Relaxed structures: amorphous Sc0.9Sr0.1O1.24N0.14 on GaN

The learned potential PET-MAD made the insulator by melting and quenching. DFT then relaxed each cell, the stacks only partly.

A cell of the glass alone (N6O55Sc40Sr4), relaxed in r2SCAN:
105
Lattice="11.3591 -0.1053 -0.0152 -0.1053 11.4453 0.1983 -0.0152 0.1983 11.2549" pbc="T T T"
Sc 7.727 2.869 0.145
O 2.737 4.967 0.168
O 4.054 7.617 0.307
Sr 3.103 2.468 0.352
Sc 5.689 0.366 0.478
O 6.16 9.956 0.644
Sc 4.681 5.596 0.714
O 6.531 6.697 0.698
Sc 2.303 8.56 0.68
O 2.083 10.509 0.871
O 0.541 3.245 1.012
O 5.244 3.748 1.24
O 10.73 5.964 1.24
Sc 1.192 5.211 1.455
Sc 5.691 8.298 1.649
O 6.788 1.564 1.722
O 4.208 0.806 1.913
O 8.693 3.468 1.938
O 1.714 7.272 2.301
Sc 0.123 1.712 2.379
O 4.761 6.341 2.644
O 9.79 0.688 2.72
Sr 7.059 5.398 2.725
O 3.898 9.101 2.661
Sc 4.954 2.553 2.779
Sc 2.801 10.92 2.841
O 1.02 0.133 3.024
Sc 11.07 6.999 3.042
O 2.986 3.187 3.078
Sc 8.102 1.685 3.236
Sc 9.991 4.198 3.209
O 6.995 8.281 3.196
O 0.56 5.215 3.389
Sc 3.451 7.312 3.593
O 9.268 6.027 3.687
O 0.011 2.804 4.032
N 10.395 8.691 4.091
O 5.979 3.536 4.194
Sc 10.637 10.78 4.232
Sc 1.827 4.027 4.445
Sr 5.514 10.02 4.429
Sc 8.44 7.894 4.526
N 7.017 0.705 4.682
O 8.838 3.341 4.716
O 3.281 10.926 4.829
O 3.141 5.609 4.899
O 6.793 6.06 5.273
Sc 4.986 4.901 5.373
O 4.446 7.944 5.465
O 9.736 0.399 5.629
Sc 6.574 2.362 5.921
Sc 10.519 2.475 5.886
O 0.431 10.554 5.898
Sc 8.487 5.077 5.961
Sc 0.002 8.404 5.998
O 0.96 6.634 6.138
O 9.505 6.964 6.148
O 7.388 9.074 6.05
O 1.314 3.585 6.352
Sc 7.765 11.12 6.399
Sc 2.332 10.784 6.505
Sc 2.963 7.002 6.568
O 4.989 3.324 6.695
Sc 6.125 7.458 6.741
O 10.095 4.218 6.91
O 2.114 8.836 6.916
O 4.745 5.929 7.201
O 6.455 0.784 7.441
O 11.286 1.566 7.532
N 7.611 3.376 7.468
Sc 0.32 5.298 7.514
O 3.135 0.888 7.618
Sc 10.678 11.051 7.614
O 10.656 8.859 7.798
Sc 1.737 2.362 7.941
O 7.537 6.193 7.893
Sc 9.22 7.452 8.066
Sc 5.871 4.473 8.339
O 8.766 11.245 8.348
Sc 4.819 1.544 8.505
O 2.508 6.864 8.633
Sc 8.094 1.633 8.685
O 5.904 8.306 8.711
O 0.988 10.731 8.698
Sc 8.887 4.443 8.86
Sc 1.19 8.722 8.852
O 1.234 4.141 9
N 10.415 6.044 9.013
O 4.109 3.378 9.168
Sc 3.03 5.072 9.442
Sc 4.156 7.894 9.558
Sr 7.297 9.992 9.828
O 4.889 5.943 9.857
O 2.867 9.377 9.853
O 1.412 1.705 10.027
N 9.37 2.759 9.999
Sc 6.949 6.624 10.043
O 8.614 7.95 10.035
N 7.287 4.64 10.142
O 6.806 1.44 10.197
Sc 2.271 11.324 10.18
O 4.205 0.744 10.254
Sc -0.008 3.067 10.32
Sc 10.321 7.088 10.764
O 0.622 8.243 10.786

A cell of the glass alone (N6O55Sc40Sr4), relaxed in r2SCAN:
105
Lattice="11.4228 -0.1627 0.3108 -0.1627 11.3557 -0.1048 0.3108 -0.1048 10.9287" pbc="T T T"
O 1.052 5.883 0.059
Sc 4.793 8.204 0.144
O 7.777 4.1 0.244
Sc 10.233 9.399 0.378
Sc 2.413 11.258 0.422
Sc 1.961 7.737 0.454
O 10.524 2.354 0.614
Sr 4.879 4.566 0.734
O 9.731 5.998 0.703
O 6.025 6.693 0.84
O 0.599 10.468 1.044
Sc 5.834 1.092 1.062
Sc 1.146 3.805 1.055
O 1.661 1.702 1.376
O 9.376 10.989 1.382
O 7.838 1.604 1.848
Sc 8.861 3.256 1.774
N 4.112 0.258 1.889
O 5.993 9.348 1.926
Sc 11.179 0.825 2.023
O 3.72 7.954 1.973
O 5.245 2.697 2.172
O 2.793 4.033 2.176
O 10.088 8.524 2.323
Sc 10.727 6.498 2.372
O 1.08 7.618 2.359
Sc 8.056 9.307 2.454
O 0.192 4.758 2.623
Sc 3.347 2.044 2.774
Sc 5.668 7.338 2.776
Sc 0.342 9.589 2.83
Sc 4.292 10.032 2.949
O 10.259 2.229 3.272
O 7.541 7.608 3.366
O 5.788 5.451 3.51
O 2.309 9.76 3.497
O 8.158 3.832 3.707
Sc 2.62 7.66 3.717
O 10.893 11.128 3.724
Sc 8.558 1.008 3.902
Sc 1.793 4.495 3.945
Sc 5.98 3.39 3.956
O 9.719 6.025 3.963
O 7.884 10.497 4.048
O 1.674 2.466 4.284
Sc 10.209 4.137 4.452
Sc 7.801 5.873 4.519
O 4.619 7.976 4.495
O 4.212 2.288 4.675
O 2.91 5.931 4.781
O 4.385 10.753 4.919
O 6.938 1.69 4.959
Sc 11.48 1.163 5.097
O 0.369 4.538 5.367
O 1.483 8.231 5.428
Sc 5.06 6.031 5.506
Sc 2.479 10.061 5.54
O 9.554 1.682 5.754
N 6.201 4.274 5.827
Sr 6.481 9.273 5.771
Sc 5.291 1.01 5.864
O 6.947 6.947 6.038
N 1.36 0.246 6.054
Sc 2.486 2.012 6.169
Sc 7.921 3.212 6.213
N 9.089 4.913 6.425
Sc 2.593 7.012 6.723
Sc 10.962 5.269 7.242
N 4.097 5.753 7.342
O 4.293 2.143 7.384
O 2.997 9.036 7.402
Sc 8.39 6.884 7.511
O 5.566 11.156 7.483
Sr 9.436 0.056 7.579
Sc 5.268 4.052 7.65
O 8.241 9.048 7.671
O 1.537 2.568 7.778
Sr 0.391 9.17 7.89
O 7.155 2.89 8.123
O 1.375 6.224 8.084
O 10.357 7.02 8.092
Sc 4.08 9.973 8.756
Sc 6.292 1.182 8.938
O 9.659 1.93 9.12
O 10.651 4.399 9.096
Sc 3.286 2.187 9.225
Sc 2.929 5.345 9.247
O 7.924 5.838 9.155
Sc 8.626 3.844 9.255
O 4.369 3.963 9.448
O 5.773 8.935 9.405
O 2.993 0.185 9.455
Sc 11.551 2.656 9.474
Sc 7.683 9.495 9.554
O 10.089 10.466 9.634
Sc 11.331 6.198 10.027
O 1.899 3.426 10.077
N 7.458 0.134 10.192
O 0.549 8.232 10.174
O 5.068 1.633 10.393
O 3.808 6.638 10.466
O 3.393 9.298 10.651
Sc 9.292 0.693 10.812
O 8.601 8.387 11.035
Sc 8.162 6.334 11.066

A cell of the glass alone (N6O55Sc40Sr4), relaxed in r2SCAN:
105
Lattice="11.1921 -0.1216 -0.1199 -0.1216 11.2344 -0.1465 -0.1199 -0.1465 11.2071" pbc="T T T"
O 10.503 4.435 -0.019
O 2.875 11.138 -0.041
O 6.069 0.977 0.051
N 8.7 6.836 0.121
O 5.69 8.853 0.067
Sc 10.306 2.542 0.446
Sc 4.237 7.43 0.626
N 8.7 9.946 0.598
O 3.504 2.715 0.695
Sc 1.627 9.377 0.654
O 6.046 3.787 0.793
Sc 10.636 6.468 0.929
Sc 7.476 5.308 0.972
O 1.454 6.295 0.993
Sc 7.508 8.301 0.972
O 11.043 8.466 1.058
Sc 2.044 1.332 1.251
Sc 2.088 4.442 1.286
O 3.929 5.431 1.294
O 6.162 6.733 1.533
Sr 4.851 10.595 1.54
O 3.128 8.716 1.856
O 0.754 10.95 1.933
O 9.144 2.727 2.133
O 0.879 2.849 2.072
Sc 10.017 9.925 2.199
Sc 4.772 3.798 2.391
O 10.534 5.979 2.916
O 7.931 5.181 3.052
N 7.91 8.418 3.06
N 3.223 0.994 3.196
Sc 7.822 1.695 3.263
O 2.9 4.176 3.344
Sc 9.754 4.135 3.435
Sr 1.581 7.264 3.357
Sc 6.446 6.84 3.489
O 6.354 0.061 3.643
Sc 1.749 10.802 3.713
O 9.1 0.157 3.773
O 5.942 2.675 3.765
O 10.782 8.809 3.792
O 5.306 5.156 3.907
Sc 1.747 2.702 4.105
Sc 9.402 7.365 4.077
Sc 7.672 10.046 4.322
Sc 4.836 1.13 4.456
O 8.46 3.007 4.709
O 5.182 7.933 4.692
O 0.16 3.806 4.903
Sc 6.907 4.342 4.914
O 2.27 9.285 4.893
O 1.157 0.916 5.137
Sc 3.792 4.772 5.223
O 7.457 6.337 5.349
N 2.497 6.273 5.708
Sr 10.164 1.605 5.817
O 10.512 6.496 5.803
Sc 3.513 8.085 5.782
O 8.589 8.562 5.798
O 2.992 3.013 5.874
Sc 6.43 8.113 6.243
O 6.811 10.211 6.21
Sc 0.757 5.264 6.317
Sr 0.105 9.125 6.301
O 4.399 0.799 6.436
O 5.588 4.26 6.561
Sc 2.23 1.115 6.925
Sc 8.857 6.742 6.96
O 10.002 10.881 6.953
O 4.655 8.706 7.309
Sc 4.771 2.63 7.546
Sc 8.504 9.785 7.632
Sc 5.468 10.851 7.587
O 1.558 10.633 7.711
O 0.563 1.928 7.8
O 8.509 5.07 7.923
O 6.751 7.157 7.963
O 0.843 4.928 8.296
O 9.488 8.127 8.272
O 6.081 1.397 8.559
Sc 6.496 5.222 8.562
O 3.116 2.061 8.689
O 6.808 9.813 8.902
Sc -0.02 0.222 8.995
O 4.241 10.553 9.14
Sc 1.363 3.111 9.202
O 5.311 3.631 9.213
Sc 5.396 8.25 9.265
Sc 2.469 9.732 9.292
O 9.315 10.548 9.365
Sc 9.36 5.363 9.76
O 5.134 6.21 9.969
Sc 1.524 6.274 9.977
O 10.883 6.759 10.024
O 0.54 9.83 10.088
O 7.599 4.429 10.21
N 2.805 7.929 10.213
Sc 4.19 1.035 10.282
Sc 6.818 2.54 10.341
Sc 9.915 8.691 10.275
O 2.352 4.454 10.411
Sc 7.664 10.972 10.455
O 0.557 1.734 10.59
O 8.583 1.68 10.643
Sc 4.361 4.458 10.737

A cell of the glass alone (N6O55Sc40Sr4), relaxed in r2SCAN:
105
Lattice="11.172 0.0024 -0.3028 0.0024 11.2203 -0.1831 -0.3028 -0.1831 11.423" pbc="T T T"
O 7.021 7.837 -0.173
O 4.261 7.976 0.007
Sc 0.475 6.384 0.13
O 9.579 6.791 0.141
Sc 5.946 0.23 0.384
Sc 8.79 8.53 0.389
O 0.701 8.592 0.374
O 9.743 2.533 0.54
O 6.105 2.632 0.69
O 2.341 5.611 0.669
O 3.946 0.442 0.833
O 8.015 0.514 0.797
Sc 7.709 5.892 0.756
N 5.503 5.619 1.003
O 0.003 0.078 1.056
Sc 7.965 2.578 1.455
O 0.121 4.944 1.566
Sc 5.602 7.837 1.568
O 6.294 10.085 1.741
O 1.603 2.516 1.803
Sc 0.387 9.673 1.984
O 9.549 9.35 2.076
N 8.075 4.521 2.24
Sc 5.545 4.13 2.342
Sc 2.041 4.477 2.291
O 7.494 7.318 2.435
Sc 3.208 1.336 2.46
Sc 0.038 1.519 2.497
Sc 8.233 11.018 2.489
O 3.784 3.335 2.746
Sc 10.241 4.773 2.841
O 7.642 1.671 3.218
O 4.524 8.456 3.236
O 1.432 0.201 3.356
O 10.614 2.948 3.596
O 9.946 0.421 3.657
Sc 8.818 8.3 3.711
O 1.149 8.712 3.704
Sc 5.558 10.1 3.699
O 9.958 6.568 3.809
O 4.327 0.475 3.942
O 1.236 5.165 4.026
Sc 7.679 5.664 3.965
O 5.79 5.078 4.235
O 7.55 10.044 4.208
Sc 8.995 2.148 4.585
Sc 3.008 8.969 4.686
Sc 0.776 6.948 4.771
Sc 0.324 10.669 4.879
O 8.433 4.091 5.022
O 9.988 9.282 5.131
O 7.843 7.323 5.312
Sr 1.413 3.275 5.615
O 4.777 9.65 5.648
O 2.738 7.367 5.741
Sc 4.566 1.187 5.846
Sc 5.685 3.866 5.904
O 6.386 2.023 6.009
Sc 8.5 10.489 6.016
Sr 5.437 7.194 6.087
O 1.812 9.857 6.153
N 3.851 3.075 6.322
O 0.462 0.973 6.392
O 8.994 1.174 6.459
Sc 9.425 7.662 6.586
O 0.224 7.012 6.707
O 10.803 3.936 6.89
Sc 8.725 4.485 6.929
O 6.673 5.101 7.172
O 6.843 10.737 7.207
Sc 1.857 8.188 7.624
Sc 1.795 0.168 7.743
N 3.817 0.545 7.705
Sc 10.593 2.069 7.669
O 9.241 9.342 7.683
Sc 4.888 10.109 7.673
Sc 7.235 1.588 7.938
N 9.169 6.183 8.009
Sc 3.666 2.571 8.325
O 8.67 3.056 8.303
O 6.619 8.008 8.302
Sc -0.018 5.67 8.424
O 3.708 8.591 8.434
O 1.621 2.104 8.483
O 5.704 2.537 8.875
Sc 7.181 6.085 8.861
Sc 7.633 9.84 8.925
O 1.066 9.963 8.858
N 0.911 7.227 9.368
Sc 10.839 8.806 9.404
O 7.968 0.569 9.489
O 5.215 5.947 9.58
O 10.485 1.765 9.661
Sc 5.209 7.997 9.814
O 5.623 10.114 9.908
O 3.587 3.79 10.137
Sc 9.371 3.51 10.201
O -0.189 4.628 10.199
Sc 5.597 3.692 10.447
O 9.101 9.538 10.353
O 7.534 4.543 10.453
Sr 1.408 2.823 10.814
Sr 2.548 9.596 10.835
Sc 9.391 0.507 10.909
Sc 3.684 5.746 11.048

A cell of the glass alone (N6O55Sc40Sr4), relaxed in r2SCAN:
105
Lattice="11.2993 0.0095 0.1845 0.0095 11.047 -0.5991 0.1845 -0.5991 11.4917" pbc="T T T"
O 6.12 8.711 -0.056
Sc 6.091 4.08 0.218
O 7.706 5.399 0.232
Sc 4.025 8.376 0.177
O 10.284 4.828 0.292
N 8.711 7.94 0.417
O 4.365 2.877 0.469
N 4.971 5.952 0.484
Sc 4.9 0.823 0.61
Sc 11.111 2.902 0.585
O 1.58 3.604 0.623
O 2.171 6.726 0.602
Sc 7.952 9.949 0.583
O 7.552 2.729 0.756
Sc 3.076 4.924 0.753
Sc 0.625 7.874 0.831
Sc 6.736 7.025 0.926
O 1.667 9.545 0.905
O 0.826 1.204 1.14
O 9.18 0.518 1.209
Sc 8.876 4.566 1.729
O 6.464 0.325 1.78
O 3.499 0.778 2.095
Sc 2.296 2.419 2.088
O 4.206 8.776 2.181
O 9.814 2.873 2.26
Sc 8.01 1.65 2.414
O 8.497 9.846 2.546
Sc 9.096 7.952 2.592
Sc 2.917 10.264 2.557
O 3.046 4.386 2.712
O 11.104 8.182 2.77
Sr 10.898 -0.114 3.039
O 6.93 7.173 2.954
O 9.52 5.852 3.1
Sr 4.243 6.593 3.282
Sr 6.186 10.059 3.352
O 7.586 4.122 3.72
O 1.185 2.529 3.78
O 1.487 10.631 3.904
O 7.591 1.233 4.399
O 4.098 10.56 4.434
Sr 10.218 3.577 4.54
Sc 7.963 6.101 4.477
Sc 2.166 4.157 4.553
Sc 11.351 7.266 4.663
O 2.018 7.792 4.729
O 9.179 7.838 4.674
O 10.415 1.057 5.089
O 5.092 2.597 5.232
Sc 6.978 2.992 5.243
N 0.635 5.369 5.306
O 3.629 5.428 5.281
Sc 2.676 9.56 5.473
Sc 1.07 1.309 5.604
Sc 8.756 0.615 5.945
O 2.632 2.771 5.988
O 9.093 5.336 6.074
Sc 4.207 1.164 6.307
O 7.041 6.997 6.295
Sc 2.504 6.685 6.486
Sc 4.303 4.017 6.61
Sc 8.88 8.169 6.593
O 10.943 7.794 6.689
O 8.527 10.119 6.71
O 8.439 2.403 6.774
O 6.429 4.118 6.992
N 3.603 8.486 7.028
O 2.221 0.202 7.079
O 6.099 0.61 7.162
Sc 10.815 5.637 7.163
Sc 5.311 7.347 7.418
O 11.296 1.738 7.592
Sc 7.887 5.473 7.711
O 4.064 5.675 7.769
O 4.388 2.437 7.969
O 1.154 6.336 8.08
Sc 6.463 2.407 8.177
O 6.055 8.958 8.409
Sc 9.726 2.473 8.508
N 9.151 7.189 8.613
Sc 7.064 -0.371 8.695
O 9.585 4.475 8.708
Sc 4.103 10.004 8.727
Sc 0.984 0.456 8.754
Sc 11.146 7.965 8.854
O 6.478 6.342 8.97
O 8.018 1.462 9.206
O 0.606 9.734 9.214
Sc 4.894 5.315 9.711
Sc 7.454 7.996 9.658
O 5.909 3.496 9.809
O 5.401 0.477 9.921
N 2.623 0.56 9.917
Sc 3.886 2.169 9.928
Sc 2.037 5.887 9.861
O 3.645 6.999 9.921
O 8.069 9.984 9.931
O 3.133 4.196 10.088
O 10.576 1.527 10.26
O 0.197 6.816 10.416
Sc 9.617 5.705 10.694
O 3.945 9.64 10.716
Sc 1.878 10.341 10.826
Sc 8.796 0.784 10.965

A cell of the glass alone (N6O55Sc40Sr4), relaxed in r2SCAN:
105
Lattice="11.4404 -0.0221 0.0437 -0.0221 11.073 -0.0702 0.0437 -0.0702 11.2057" pbc="T T T"
Sr 4.518 4.511 0.098
Sc 10.167 8.818 0.084
Sc 0.232 4.132 0.19
O 8.849 6.637 0.28
O 9.842 3.24 0.374
O 8.915 10.528 0.387
Sc 8.33 4.527 0.502
Sc 4.934 9.882 0.508
Sr 10.734 1.003 0.82
O 5.69 6.437 0.79
N 6.682 3.612 1.132
Sr 2.171 6.992 1.097
Sc 2.588 0.96 1.256
O 1.416 2.671 1.424
O 0.045 7.79 1.404
Sc 6.062 1.707 1.468
O 6.495 8.839 1.485
O 3.817 8.604 1.698
O 0.076 4.996 2.144
Sc 7.921 10.036 2.089
O 9.404 8.758 2.22
O 4.275 0.532 2.405
O 7.587 0.965 2.434
Sc 9.959 6.768 2.381
O 8.843 5.002 2.544
Sc 5.334 7.471 2.466
N 1.399 10.914 2.532
O 3.23 5.184 2.67
Sc 1.633 3.988 2.824
Sc 7.064 4.131 3.094
Sc 0.135 9.092 3.058
O 10.338 1.785 3.178
Sc 3.099 9.792 3.311
O 5.462 2.876 3.481
Sc 10.18 3.752 3.563
O 5.98 5.788 3.751
O 1.846 8.353 3.768
Sc 0.522 0.944 4.115
Sc 8.705 1.012 4.107
Sc 4.37 4.469 4.14
O 4.816 8.607 4.178
O 7.727 10.174 4.19
O 0.749 3.153 4.334
N 10.402 7.471 4.324
O 10.547 10.522 4.3
O 8.325 3.081 4.356
Sc 4.474 1.35 4.478
Sc 9.205 9.069 5.005
O 2.992 11.019 5.082
O 3.501 2.942 5.23
O 10.325 4.469 5.521
Sc 6.001 9.455 5.5
O 5.771 0.483 5.711
O 7.545 8.048 5.74
Sc 6.157 6.473 5.756
Sr 2.849 7.458 5.763
O 4.296 5.451 5.883
Sc 10.525 6.386 5.974
O 8.815 1.2 6.146
O 0.644 1.263 6.292
Sc 8.602 3.416 6.34
Sc 0.489 3.331 6.397
O 7.359 5.098 6.558
N 5.273 8.007 6.944
O 9.643 9.715 6.932
Sc 2.353 0.299 7.042
O 0.685 7.12 7.013
Sc 7.113 0.884 7.121
Sc 3.708 3.873 7.11
Sc 10.376 0.539 7.404
O 10.281 2.847 7.51
O 7.098 2.751 7.639
O 9.454 7.081 7.551
N 1.809 4.351 7.689
Sc 7.623 8.259 7.872
Sc 10.962 8.548 7.922
O 6.98 10.242 8.017
O 0.74 10.274 7.981
O 3.239 1.85 8.084
O 3.446 10.261 8.346
Sc 6.719 4.613 8.446
Sc 4.356 8.468 8.646
O 4.779 4.303 8.797
Sc 1.196 6.048 8.935
O 9.255 0.923 9.128
O 7.164 6.581 9.088
O 2.533 7.727 9.388
Sc 9.904 2.917 9.456
Sc 2.223 3.086 9.452
Sc 9.404 6.3 9.474
O 8.396 4.339 9.613
Sc 4.309 0.772 9.705
O 10.952 4.973 9.695
O 11.138 7.609 9.675
O 8.564 8.695 9.737
Sc 1.747 9.638 9.71
Sc 7.847 10.702 9.929
O 0.461 2.432 10.008
O 5.558 8.706 10.169
O 2.026 4.908 10.609
N 6.02 0.409 10.912
O 3.534 2.193 10.86
Sc 6.98 7.47 10.939
O 0.257 10.044 10.894
O 3.175 10.61 10.923
